Relaxed structures from a DFT study of SiCl4 adsorbed on Si/Ti-terminated C54-TiSi2(131) (axes a < b < c)

They can include metastable forms and reference structures, such as a clean host or a free molecule. Learned potentials proposed many of the starting structures, and made any amorphous part.

A slab (Cl4Si49Ti24), relaxed in rev-vdW-DF2 with the first 36 atoms held:
77
Lattice="11.2998 0 0 -0.3276 9.7828 0 0 0 27.5" pbc="T T F"
Ti 2.534 0.134 6.02
Si -0.004 1.211 6
Si 8.731 2.317 6.04
Ti 6.192 3.394 6.02
Si 3.653 4.472 6
Si 1.088 5.578 6.04
Ti 9.849 6.655 6.02
Si 7.311 7.733 6
Si 4.746 8.839 6.04
Si 6.667 0.95 6.575
Si 4.103 2.057 6.615
Ti 1.564 3.134 6.595
Si 10.325 4.211 6.575
Si 7.76 5.317 6.615
Ti 5.221 6.395 6.595
Si 2.682 7.472 6.575
Si 0.117 8.578 6.615
Ti 8.879 9.656 6.595
Si 4.083 0.167 8.302
Si 1.518 1.274 8.342
Ti 10.279 2.351 8.322
Si 7.74 3.428 8.302
Si 5.175 4.535 8.342
Ti 2.636 5.612 8.322
Si 0.098 6.689 8.302
Si 8.832 7.796 8.342
Ti 6.294 8.873 8.322
Si 8.189 1.013 8.918
Ti 5.651 2.09 8.898
Si 3.112 3.168 8.878
Si 0.547 4.274 8.918
Ti 9.308 5.351 8.898
Si 6.769 6.428 8.878
Si 4.204 7.535 8.918
Ti 1.666 8.612 8.898
Si 10.427 9.69 8.878
Si 0.513 2.392 10.628
Si 4.18 5.648 10.623
Si 7.828 8.91 10.629
Si 5.599 0.263 10.687
Ti 3.045 1.334 10.68
Si 9.258 3.526 10.69
Ti 6.704 4.592 10.691
Si 1.625 6.77 10.67
Ti 10.361 7.847 10.673
Ti 9.724 1.044 11.195
Si 7.228 2.147 11.179
Ti 2.099 4.294 11.193
Si 10.887 5.407 11.189
Ti 5.745 7.564 11.208
Si 3.241 8.677 11.193
Si 4.613 3.255 11.279
Si 8.271 6.525 11.296
Si 0.627 9.78 11.277
Si 0.705 7.792 12.838
Ti 7.129 0.288 12.894
Si 4.663 1.277 12.932
Ti 10.792 3.546 12.898
Si 8.351 4.563 12.936
Ti 3.155 6.795 12.879
Si 1.98 2.475 12.977
Si 5.64 5.734 12.978
Si 9.293 8.992 12.959
Si 11.254 1.055 13.424
Ti 6.214 3.261 13.443
Si 8.747 2.118 13.517
Si 3.629 4.31 13.49
Si 1.144 5.335 13.497
Ti 9.894 6.549 13.493
Si 7.267 7.584 13.495
Si 4.753 8.632 13.515
Ti 2.19 9.77 13.498
Cl 10.504 6.854 16.097
Cl 1.777 9.129 16.138
Cl 10.204 0.322 16.772
Si -0.074 8.617 16.952
Cl 0.297 8.172 18.901

A slab (Cl4Si49Ti24), relaxed in rev-vdW-DF2 with the first 36 atoms held:
77
Lattice="11.2998 0 0 -0.3276 9.7828 0 0 0 27.5" pbc="T T F"
Ti 2.534 0.134 6.02
Si -0.004 1.211 6
Si 8.731 2.317 6.04
Ti 6.192 3.394 6.02
Si 3.653 4.472 6
Si 1.088 5.578 6.04
Ti 9.849 6.655 6.02
Si 7.311 7.733 6
Si 4.746 8.839 6.04
Si 6.667 0.95 6.575
Si 4.103 2.057 6.615
Ti 1.564 3.134 6.595
Si 10.325 4.211 6.575
Si 7.76 5.317 6.615
Ti 5.221 6.395 6.595
Si 2.682 7.472 6.575
Si 0.117 8.578 6.615
Ti 8.879 9.656 6.595
Si 4.083 0.167 8.302
Si 1.518 1.274 8.342
Ti 10.279 2.351 8.322
Si 7.74 3.428 8.302
Si 5.175 4.535 8.342
Ti 2.636 5.612 8.322
Si 0.098 6.689 8.302
Si 8.832 7.796 8.342
Ti 6.294 8.873 8.322
Si 8.189 1.013 8.918
Ti 5.651 2.09 8.898
Si 3.112 3.168 8.878
Si 0.547 4.274 8.918
Ti 9.308 5.351 8.898
Si 6.769 6.428 8.878
Si 4.204 7.535 8.918
Ti 1.666 8.612 8.898
Si 10.427 9.69 8.878
Si 0.512 2.388 10.624
Si 4.171 5.653 10.628
Si 7.836 8.908 10.624
Si 5.608 0.25 10.675
Ti 3.048 1.33 10.674
Si 9.255 3.523 10.686
Ti 6.701 4.595 10.685
Si 1.614 6.787 10.687
Ti 10.363 7.853 10.691
Ti 9.734 1.039 11.212
Si 7.228 2.151 11.191
Ti 2.08 4.309 11.173
Si 10.885 5.406 11.178
Ti 5.753 7.553 11.204
Si 3.242 8.672 11.188
Si 0.958 0.005 11.305
Si 4.613 3.261 11.274
Si 8.268 6.519 11.288
Ti 7.136 0.273 12.882
Si 4.694 1.286 12.862
Si 1.962 2.485 12.94
Ti 10.782 3.543 12.891
Si 8.327 4.538 12.926
Ti 3.146 6.804 12.891
Si 0.709 7.819 12.925
Si 5.633 5.722 12.987
Si 9.29 8.991 12.979
Si 3.567 4.316 13.433
Ti 9.875 6.521 13.446
Ti 2.58 0.032 13.498
Si -0.032 1.056 13.514
Si 8.744 2.099 13.512
Ti 6.19 3.249 13.491
Si 1.116 5.356 13.518
Si 7.286 7.572 13.501
Si 4.768 8.615 13.478
Cl 2.942 0.976 16.07
Cl 5.594 3.206 16.118
Cl 5.767 9.731 16.758
Si 4.776 1.464 16.928
Cl 4.375 1.909 18.87

A slab (Cl4Si49Ti24), relaxed in rev-vdW-DF2 with the first 36 atoms held:
77
Lattice="11.2998 0 0 -0.3276 9.7828 0 0 0 27.5" pbc="T T F"
Ti 2.534 0.134 6.02
Si -0.004 1.211 6
Si 8.731 2.317 6.04
Ti 6.192 3.394 6.02
Si 3.653 4.472 6
Si 1.088 5.578 6.04
Ti 9.849 6.655 6.02
Si 7.311 7.733 6
Si 4.746 8.839 6.04
Si 6.667 0.95 6.575
Si 4.103 2.057 6.615
Ti 1.564 3.134 6.595
Si 10.325 4.211 6.575
Si 7.76 5.317 6.615
Ti 5.221 6.395 6.595
Si 2.682 7.472 6.575
Si 0.117 8.578 6.615
Ti 8.879 9.656 6.595
Si 4.083 0.167 8.302
Si 1.518 1.274 8.342
Ti 10.279 2.351 8.322
Si 7.74 3.428 8.302
Si 5.175 4.535 8.342
Ti 2.636 5.612 8.322
Si 0.098 6.689 8.302
Si 8.832 7.796 8.342
Ti 6.294 8.873 8.322
Si 8.189 1.013 8.918
Ti 5.651 2.09 8.898
Si 3.112 3.168 8.878
Si 0.547 4.274 8.918
Ti 9.308 5.351 8.898
Si 6.769 6.428 8.878
Si 4.204 7.535 8.918
Ti 1.666 8.612 8.898
Si 10.427 9.69 8.878
Si 0.513 2.388 10.629
Si 4.17 5.653 10.628
Si 7.837 8.909 10.623
Si 5.61 0.248 10.67
Ti 3.046 1.325 10.673
Si 9.256 3.524 10.687
Ti 6.702 4.595 10.68
Si 1.615 6.787 10.69
Ti 10.361 7.853 10.691
Ti 9.73 1.042 11.208
Si 7.226 2.155 11.193
Ti 2.082 4.305 11.195
Si 10.885 5.408 11.179
Ti 5.756 7.555 11.194
Si 3.245 8.668 11.189
Si 0.957 0.002 11.296
Si 4.612 3.259 11.278
Si 8.27 6.516 11.279
Si 4.69 1.27 12.839
Ti 7.139 0.273 12.879
Ti 10.786 3.549 12.894
Si 8.32 4.537 12.932
Ti 3.149 6.807 12.898
Si 0.708 7.824 12.937
Si 1.978 2.471 12.959
Si 5.637 5.736 12.977
Si 9.296 8.995 12.978
Si 3.612 4.316 13.426
Ti 9.871 6.522 13.442
Ti 2.579 0.028 13.492
Si 11.251 1.062 13.493
Si 8.738 2.11 13.516
Ti 6.175 3.248 13.499
Si 1.104 5.38 13.517
Si 7.286 7.571 13.49
Si 4.801 8.596 13.498
Cl 3.162 0.334 16.097
Cl 5.752 2.591 16.142
Cl 2.559 3.59 16.775
Si 3.897 2.092 16.954
Cl 4.26 1.639 18.903

A slab (Cl4Si49Ti24), relaxed in rev-vdW-DF2 with the first 36 atoms held:
77
Lattice="11.2998 0 0 -0.3276 9.7828 0 0 0 27.5" pbc="T T F"
Ti 2.534 0.134 6.02
Si -0.004 1.211 6
Si 8.731 2.317 6.04
Ti 6.192 3.394 6.02
Si 3.653 4.472 6
Si 1.088 5.578 6.04
Ti 9.849 6.655 6.02
Si 7.311 7.733 6
Si 4.746 8.839 6.04
Si 6.667 0.95 6.575
Si 4.103 2.057 6.615
Ti 1.564 3.134 6.595
Si 10.325 4.211 6.575
Si 7.76 5.317 6.615
Ti 5.221 6.395 6.595
Si 2.682 7.472 6.575
Si 0.117 8.578 6.615
Ti 8.879 9.656 6.595
Si 4.083 0.167 8.302
Si 1.518 1.274 8.342
Ti 10.279 2.351 8.322
Si 7.74 3.428 8.302
Si 5.175 4.535 8.342
Ti 2.636 5.612 8.322
Si 0.098 6.689 8.302
Si 8.832 7.796 8.342
Ti 6.294 8.873 8.322
Si 8.189 1.013 8.918
Ti 5.651 2.09 8.898
Si 3.112 3.168 8.878
Si 0.547 4.274 8.918
Ti 9.308 5.351 8.898
Si 6.769 6.428 8.878
Si 4.204 7.535 8.918
Ti 1.666 8.612 8.898
Si 10.427 9.69 8.878
Si 0.512 2.388 10.624
Si 4.171 5.654 10.628
Si 7.836 8.908 10.624
Si 5.608 0.25 10.675
Ti 3.048 1.33 10.674
Si 9.255 3.523 10.686
Ti 6.701 4.595 10.685
Si 1.614 6.787 10.687
Ti 10.363 7.853 10.691
Ti 9.735 1.04 11.212
Si 7.228 2.151 11.19
Ti 2.08 4.309 11.173
Si 10.885 5.407 11.178
Ti 5.753 7.553 11.205
Si 3.243 8.673 11.188
Si 0.958 0.005 11.306
Si 4.613 3.261 11.273
Si 8.269 6.52 11.288
Ti 7.137 0.273 12.883
Si 4.694 1.287 12.862
Si 1.962 2.486 12.94
Ti 10.782 3.544 12.89
Si 8.328 4.538 12.925
Ti 3.146 6.804 12.891
Si 0.71 7.819 12.925
Si 5.634 5.723 12.987
Si 9.29 8.991 12.979
Si 3.567 4.316 13.432
Ti 9.876 6.522 13.446
Ti 2.58 0.033 13.499
Si -0.031 1.056 13.514
Si 8.744 2.099 13.512
Ti 6.191 3.249 13.489
Si 1.117 5.356 13.518
Si 7.287 7.572 13.501
Si 4.769 8.615 13.479
Cl 2.957 0.99 16.073
Cl 5.609 3.221 16.114
Cl 5.784 9.749 16.761
Si 4.791 1.481 16.929
Cl 4.393 1.932 18.871

A slab (Cl4Si49Ti24), relaxed in rev-vdW-DF2 with the first 36 atoms held:
77
Lattice="11.2998 0 0 -0.3276 9.7828 0 0 0 27.5" pbc="T T F"
Ti 2.534 0.134 6.02
Si -0.004 1.211 6
Si 8.731 2.317 6.04
Ti 6.192 3.394 6.02
Si 3.653 4.472 6
Si 1.088 5.578 6.04
Ti 9.849 6.655 6.02
Si 7.311 7.733 6
Si 4.746 8.839 6.04
Si 6.667 0.95 6.575
Si 4.103 2.057 6.615
Ti 1.564 3.134 6.595
Si 10.325 4.211 6.575
Si 7.76 5.317 6.615
Ti 5.221 6.395 6.595
Si 2.682 7.472 6.575
Si 0.117 8.578 6.615
Ti 8.879 9.656 6.595
Si 4.083 0.167 8.302
Si 1.518 1.274 8.342
Ti 10.279 2.351 8.322
Si 7.74 3.428 8.302
Si 5.175 4.535 8.342
Ti 2.636 5.612 8.322
Si 0.098 6.689 8.302
Si 8.832 7.796 8.342
Ti 6.294 8.873 8.322
Si 8.189 1.013 8.918
Ti 5.651 2.09 8.898
Si 3.112 3.168 8.878
Si 0.547 4.274 8.918
Ti 9.308 5.351 8.898
Si 6.769 6.428 8.878
Si 4.204 7.535 8.918
Ti 1.666 8.612 8.898
Si 10.427 9.69 8.878
Si 0.523 2.387 10.623
Si 4.171 5.649 10.629
Si 7.828 8.914 10.628
Si 5.6 0.265 10.69
Ti 3.046 1.331 10.691
Si 9.267 3.509 10.669
Ti 6.704 4.587 10.673
Si 1.614 6.785 10.687
Ti 10.359 7.856 10.68
Ti 9.742 1.033 11.194
Si 7.23 2.146 11.189
Ti 2.088 4.303 11.208
Si 10.883 5.417 11.192
Ti 5.74 7.566 11.195
Si 3.243 8.668 11.179
Si 4.614 3.264 11.296
Si 8.27 6.519 11.277
Si 0.628 9.777 11.279
Si 8.347 4.532 12.838
Ti 7.135 0.286 12.898
Si 4.694 1.302 12.936
Ti 10.797 3.534 12.878
Ti 3.144 6.81 12.894
Si 0.678 7.799 12.932
Si 1.982 2.473 12.978
Si 5.635 5.732 12.96
Si 9.295 8.997 12.977
Ti 2.557 0 13.443
Si 7.269 7.576 13.425
Si -0.028 1.049 13.49
Si 8.787 2.074 13.497
Ti 6.237 3.289 13.493
Si 3.61 4.323 13.494
Si 1.096 5.371 13.515
Ti 9.833 6.509 13.498
Si 4.762 8.639 13.518
Cl 6.843 3.6 16.099
Cl 9.432 5.858 16.134
Cl 6.242 6.855 16.781
Si 7.58 5.357 16.954
Cl 7.956 4.906 18.901
